Relaxed surfaces of LaGe2 (I41/amd)

Miller indices refer to the conventional cell with roughly a = 4.4 Å, c = 14.7 Å. A slab's termination, or an adsorbate's site, needn't be the most stable one. Unless it was free, the lattice is the bulk crystal's, which may come from another functional.

A (105) slab (20 Ge and 10 La atoms), relaxed in r2SCAN with the first 8 atoms held:
30
Lattice="4.3274 0 0 -2.1637 13.2891 0 0 0 26.7727" pbc="T T F"
Ge -1.082 7.588 11.413
Ge 1.082 3.294 12.846
La 3.246 0.798 13.072
Ge -1.082 11.59 13.298
Ge -1.082 9.058 13.474
La 1.082 6.562 13.7
Ge 3.246 4.065 13.926
Ge -1.082 13.061 15.359
Ge 1.081 10.122 8.003
Ge 1.081 5.411 8.319
La -1.083 7.847 8.348
Ge 1.082 2.844 8.523
Ge -1.082 11.307 8.55
La 3.246 0.438 8.877
Ge 1.081 6.654 10.471
La 3.246 4.301 10.61
Ge 1.081 1.834 10.821
Ge -1.079 12.502 10.895
La 1.082 10.124 11.265
La 1.082 10.524 15.508
Ge -1.085 8.146 15.878
Ge 3.247 5.525 15.952
La 1.082 3.058 16.163
Ge 3.246 0.705 16.302
La 1.081 6.921 17.895
Ge 3.245 4.515 18.249
Ge -1.082 9.341 18.223
La -1.081 12.802 18.424
Ge 3.246 1.948 18.454
Ge 1.083 10.527 18.77

A (103) slab (20 Ge and 10 La atoms), relaxed in r2SCAN:
30
Lattice="4.3274 0 0 -2.1637 10.0844 0 0 0 31.397" pbc="T T F"
Ge 1.08 8.279 8.074
Ge 3.245 2.484 8.831
La -1.083 6.057 8.856
Ge 1.081 3.741 9.056
La 1.081 0.176 9.462
Ge 1.08 7.843 10.442
Ge 1.081 5.373 11.191
La 3.244 3.167 12.01
Ge 1.082 9.77 12.011
Ge 1.082 0.775 12.717
La -1.082 7.451 12.871
Ge 1.081 5.145 13.727
Ge 1.081 2.685 14.423
La 3.246 0.402 15.224
Ge 1.082 7.09 15.351
Ge -1.082 8.179 16.046
La 3.245 4.782 16.173
Ge 1.083 2.499 16.974
Ge 1.082 0.039 17.67
La 1.082 7.817 18.526
Ge 1.081 4.409 18.68
La 3.247 2.018 19.387
Ge -1.082 5.499 19.386
Ge -1.081 9.896 20.206
Ge -1.08 7.426 20.955
La 1.083 5.008 21.935
Ge 1.083 1.444 22.341
La 1.083 9.211 22.541
Ge 3.246 2.7 22.566
Ge -1.08 6.99 23.323

A (107) slab (24 Ge and 12 La atoms), relaxed in r2SCAN with the first 14 atoms held:
36
Lattice="4.3274 0 0 -2.1637 16.9987 0 0 0 27.228" pbc="T T F"
Ge 1.082 8.81 11.549
Ge 1.082 11.341 11.749
La -1.082 13.843 11.895
Ge 1.082 16.346 12.04
Ge -1.082 16.948 13.223
La 3.246 2.452 13.368
Ge 1.082 4.955 13.514
Ge 1.082 7.485 13.714
La -1.082 9.987 13.86
Ge 1.082 12.49 14.005
Ge -1.082 13.092 15.188
La 1.082 15.595 15.333
Ge 1.082 1.099 15.479
Ge 1.082 3.629 15.679
Ge 3.246 2.403 8.034
La 1.082 4.68 8.297
Ge 3.246 6.958 8.37
Ge 1.082 8.085 8.99
La -1.082 10.333 9.645
Ge 1.082 12.718 9.658
Ge 1.082 15.271 9.813
La 1.082 0.731 9.926
Ge 3.246 3.079 10.332
Ge 1.082 3.992 11.274
La 3.246 6.454 11.547
La 3.246 5.985 15.681
Ge 1.082 8.447 15.954
Ge -1.082 9.36 16.896
La 1.082 11.708 17.302
Ge -1.082 14.167 17.415
La 3.246 2.106 17.583
Ge -1.082 16.721 17.57
Ge 1.082 4.355 18.238
Ge 3.246 5.481 18.858
La 1.082 7.76 18.931
Ge -1.082 10.037 19.194
